Relaxed structures from a DFT study of these cases:
- a (111) superlattice of perovskite SrTiO3 and SrZrO3; 1 and 3 cation planes in turn, stress-free
- perovskite SrZrO3; stress-free

They can include metastable forms, forms that only their symmetry keeps from distorting, and reference structures, such as a clean host or a free molecule. Many lattices were held, and may come from another functional. Learned potentials proposed many of the starting structures, and made any amorphous part.

A crystal, started in the perovskite structure (Sr4TiZr3O12), loosely relaxed in PBEsol with the lattice free:
{"group": "P-1", "cell": {"a": 5.704, "b": 9.894, "c": 9.912, "alpha": 70.78, "beta": 89.95, "gamma": 89.95}, "sites": [["O", "2i", 0.0602, 0.626, 0.6158], ["O", "2i", 0.0767, 0.1353, 0.1154], ["O", "2i", 0.2136, 0.1219, 0.8339], ["O", "2i", 0.2146, 0.412, 0.1289], ["O", "2i", 0.2161, 0.6201, 0.352], ["O", "2i", 0.2298, 0.9095, 0.622], ["O", "2i", 0.2671, 0.3777, 0.5882], ["O", "2i", 0.2856, 0.1497, 0.3806], ["O", "2i", 0.2858, 0.6646, 0.8764], ["O", "2i", 0.287, 0.8712, 0.0915], ["O", "2i", 0.4251, 0.3873, 0.8608], ["O", "2i", 0.4391, 0.8815, 0.3781], ["Sr", "2i", 0.0041, 0.1396, 0.6053], ["Sr", "2i", 0.0072, 0.6372, 0.1196], ["Sr", "2i", 0.4918, 0.8936, 0.8528], ["Sr", "2i", 0.4971, 0.3834, 0.369], ["Ti", "1f", 0.5, 0, 0.5], ["Ti", "1g", 0, 0.5, 0.5], ["Zr", "1a", 0, 0, 0], ["Zr", "1e", 0.5, 0.5, 0], ["Zr", "2i", 0.0003, 0.2496, 0.2517], ["Zr", "2i", 0.4975, 0.2526, 0.7449]]}

A crystal, started in the perovskite structure (Sr4TiZr3O12), relaxed in PBEsol with the lattice free:
{"group": "P2_1/c", "cell": {"a": 9.889, "b": 5.732, "c": 9.88, "beta": 109.4}, "sites": [["O", "4e", 0.0879, 0.5164, 0.3349], ["O", "4e", 0.1302, 0.216, 0.5879], ["O", "4e", 0.1654, 0.714, 0.6212], ["O", "4e", 0.3521, 0.2179, 0.3808], ["O", "4e", 0.3774, 0.73, 0.409], ["O", "4e", 0.4107, 0.0133, 0.65], ["Sr", "4e", 0.1369, 0.5272, 0.8799], ["Sr", "4e", 0.3797, 0.0258, 0.1235], ["Ti", "2d", 0.5, 0, 0.5], ["Zr", "2a", 0, 0, 0], ["Zr", "4e", 0.2529, 0.5005, 0.2496]]}

A crystal, started in the perovskite structure (Sr4TiZr3O12), relaxed in r2SCAN+rVV10 with the lattice free:
{"group": "P2_1/c", "cell": {"a": 9.919, "b": 5.738, "c": 9.908, "beta": 109.36}, "sites": [["O", "4e", 0.0894, 0.5141, 0.3364], ["O", "4e", 0.1296, 0.2164, 0.5892], ["O", "4e", 0.1643, 0.7145, 0.6218], ["O", "4e", 0.3534, 0.2188, 0.3807], ["O", "4e", 0.3777, 0.7313, 0.408], ["O", "4e", 0.4097, 0.0118, 0.6487], ["Sr", "4e", 0.1363, 0.5246, 0.8792], ["Sr", "4e", 0.3802, 0.0228, 0.1239], ["Ti", "2d", 0.5, 0, 0.5], ["Zr", "2a", 0, 0, 0], ["Zr", "4e", 0.2531, 0.5006, 0.2495]]}

A crystal, started in the perovskite structure (Sr4TiZr3O12), relaxed in LDA with the lattice free:
{"group": "P2_1/c", "cell": {"a": 9.803, "b": 5.685, "c": 9.793, "beta": 109.39}, "sites": [["O", "4e", 0.0863, 0.5179, 0.3333], ["O", "4e", 0.1304, 0.2147, 0.5863], ["O", "4e", 0.1671, 0.7125, 0.6211], ["O", "4e", 0.3511, 0.2163, 0.3808], ["O", "4e", 0.3776, 0.7287, 0.4105], ["O", "4e", 0.4119, 0.0143, 0.6509], ["Sr", "4e", 0.1374, 0.5294, 0.8801], ["Sr", "4e", 0.3797, 0.0282, 0.1233], ["Ti", "2d", 0.5, 0, 0.5], ["Zr", "2a", 0, 0, 0], ["Zr", "4e", 0.253, 0.5004, 0.2496]]}
